Relaxed crystal structures

CaFeAs2 (P21/m), relaxed in PBEsol:
{"group": "P2_1/m", "cell": {"a": 3.877, "b": 3.823, "c": 10.004, "beta": 88.92}, "sites": [["Ca", "2e", 0.2636, 0.25, 0.235], ["Fe", "2e", 0.7501, 0.25, 0.5012], ["As", "2e", 0.2438, 0.25, 0.6312], ["As", "2e", 0.7856, 0.25, 0.0042]]}

MgFeAs (P4/nmm), relaxed in r2SCAN:
{"group": "P4/nmm", "origin": 2, "cell": {"a": 3.847, "c": 6.566}, "sites": [["Fe", "2a", 0.75, 0.25, 0], ["Mg", "2c", 0.25, 0.25, 0.669], ["As", "2c", 0.25, 0.25, 0.2584]]}

MgFeAs (P4/nmm), no spin, relaxed in r2SCAN:
{"group": "P4/nmm", "origin": 2, "cell": {"a": 3.911, "c": 5.921}, "sites": [["Fe", "2a", 0.75, 0.25, 0], ["Mg", "2c", 0.25, 0.25, 0.6841], ["As", "2c", 0.25, 0.25, 0.224]]}

V11As12 (R-3), relaxed in r2SCAN:
{"group": "R-3", "cell": {"a": 6.021, "c": 36.692}, "sites": [["V", "6c", 0, 0, 0.0816], ["V", "6c", 0, 0, 0.1664], ["V", "6c", 0, 0, 0.2515], ["V", "6c", 0, 0, 0.3342], ["V", "6c", 0, 0, 0.4159], ["V", "3b", 0, 0, 0.5], ["As", "18f", 0.3233, 0.0027, 0.0401], ["As", "18f", 0.6642, -0.0011, 0.1244]]}

Li7Fe4Co4As8 (Pmm2), relaxed in r2SCAN:
{"group": "Pmm2", "cell": {"a": 7.592, "b": 7.582, "c": 6.292}, "sites": [["Fe", "2e", 0.2529, 0, 0], ["Fe", "2f", 0.2494, 0.5, 0.0061], ["Co", "2g", 0, 0.2519, -0.0024], ["Co", "2h", 0.5, 0.2497, 0.0019], ["As", "1a", 0, 0, 0.2223], ["As", "1b", 0, 0.5, 0.2441], ["As", "1c", 0.5, 0, 0.2423], ["As", "1d", 0.5, 0.5, 0.239], ["As", "4i", 0.2501, 0.2495, 0.7693], ["Li", "1b", 0, 0.5, 0.6631], ["Li", "1c", 0.5, 0, 0.6611], ["Li", "1d", 0.5, 0.5, 0.6645], ["Li", "4i", 0.2466, 0.2456, 0.3453]]}

Li3Fe4As4 (P4mm), relaxed in r2SCAN:
{"group": "P4mm", "cell": {"a": 5.297, "c": 6.527}, "sites": [["Fe", "4d", 0.2491, 0.2491, 0], ["As", "1a", 0, 0, 0.2376], ["As", "1b", 0.5, 0.5, 0.2405], ["As", "2c", 0.5, 0, 0.7577], ["Li", "1b", 0.5, 0.5, 0.649], ["Li", "2c", 0.5, 0, 0.3545]]}

NbV2As3 (P-6m2), relaxed in r2SCAN:
{"group": "P-6m2", "cell": {"a": 3.507, "c": 9.555}, "sites": [["Nb", "1a", 0, 0, 0], ["V", "2g", 0, 0, 0.3391], ["As", "2h", "1/3", "2/3", 0.1738], ["As", "1f", "2/3", "1/3", 0.5]]}

VAs (P63/mmc), relaxed in r2SCAN:
{"group": "P6_3/mmc", "cell": {"a": 3.551, "c": 12.241}, "sites": [["V", "4f", "1/3", "2/3", 0.1248], ["As", "2a", 0, 0, 0], ["As", "2d", "1/3", "2/3", 0.75]]}

Li4Fe4CoAs5 (P4/n), relaxed in r2SCAN:
{"group": "P4/n", "origin": 1, "cell": {"a": 8.476, "c": 6.396}, "sites": [["Co", "2a", 0, 0, 0], ["Fe", "8g", 0.296, 0.1079, 0.0098], ["As", "2c", 0, 0.5, 0.2207], ["As", "8g", 0.1983, 0.9093, 0.2394], ["Li", "8g", 0.2062, 0.9075, 0.6528]]}
